Relaxed surfaces of CuAlS2 (Pmc21)

Miller indices refer to the conventional cell with roughly a = 3.7 Å, b = 6.4 Å, c = 6.1 Å. A slab's termination, or an adsorbate's site, needn't be the most stable one. Unless it was free, the lattice is the bulk crystal's, which may come from another functional.

A (010) slab (4 Al, 4 Cu and 8 S atoms), relaxed in r2SCAN+rVV10:
16
Lattice="3.6488 0 0 0 6.1157 0 0 0 24.8856" pbc="T T F"
S 0 3.766 6.9
Cu 0 5.847 7.602
Al 1.824 3.168 8.079
S 1.824 0.872 8.175
S 1.824 3.902 10.223
Al 1.824 0.047 10.284
Cu 0 3.036 11.304
S 0 0.772 11.414
S 0 3.83 13.471
Cu 0 6.094 13.581
Al 1.824 3.105 14.601
S 1.824 0.844 14.663
S 1.824 3.93 16.71
Al 1.824 0.11 16.806
Cu 0 2.789 17.284
S 0 0.708 17.986

A (010) slab (6 Al, 6 Cu and 12 S atoms), relaxed in r2SCAN+rVV10 with the first 8 atoms held:
24
Lattice="3.6488 0 0 0 6.1157 0 0 0 31.3152" pbc="T T F"
S 0 3.789 13.5
Cu 0 6.06 13.558
S 1.824 0.835 14.625
Al 1.824 3.082 14.613
Al 1.824 0.024 16.702
S 1.824 3.893 16.69
S 0 0.731 17.816
Cu 0 3.003 17.757
S 0 3.736 6.908
Cu 0 5.818 7.603
Al 1.824 3.138 8.089
S 1.824 0.843 8.171
S 1.824 3.871 10.234
Al 1.824 0.015 10.278
Cu 0 3.011 11.319
S 0 0.745 11.403
S 0 3.803 19.913
Cu 0 6.069 19.996
Al 1.824 3.073 21.037
S 1.824 0.813 21.081
S 1.824 3.901 23.144
Al 1.824 0.08 23.226
Cu 0 2.76 23.712
S 0 0.678 24.407
